Relaxed crystal structures

Y2N (R-3m), relaxed in optB86b-vdW:
{"group": "R-3m", "cell": {"a": 3.489, "c": 17.56}, "sites": [["Y", "6c", 0, 0, 0.2575], ["N", "3a", 0, 0, 0]]}

Sr2As (R-3m), relaxed in optB86b-vdW:
{"group": "R-3m", "cell": {"a": 4.522, "c": 21.846}, "sites": [["Sr", "6c", 0, 0, 0.2601], ["As", "3a", 0, 0, 0]]}

Ra2N (R-3m), relaxed in optB86b-vdW:
{"group": "R-3m", "cell": {"a": 4.103, "c": 22.868}, "sites": [["Ra", "6c", 0, 0, 0.2656], ["N", "3a", 0, 0, 0]]}

Mg2N (R-3m), relaxed in optB86b-vdW:
{"group": "R-3m", "cell": {"a": 3.205, "c": 15.586}, "sites": [["Mg", "6c", 0, 0, 0.2661], ["N", "3a", 0, 0, 0]]}

PdTe2 (R-3m), relaxed in optB86b-vdW:
{"group": "R-3m", "cell": {"a": 3.954, "c": 17.334}, "sites": [["Te", "6c", 0, 0, 0.2498], ["Pd", "3a", 0, 0, 0]]}

Sr2N (Fd-3m), relaxed in optB86b-vdW:
{"group": "Fd-3m", "origin": 2, "cell": {"a": 11.028}, "sites": [["Sr", "32e", 0.2364, 0.2364, 0.2364], ["N", "16c", 0, 0, 0]]}

Sr2N (P-3m1), relaxed in optB86b-vdW:
{"group": "P-3m1", "cell": {"a": 3.805, "c": 6.897}, "sites": [["Sr", "2d", "1/3", "2/3", 0.1989], ["N", "1a", 0, 0, 0]]}
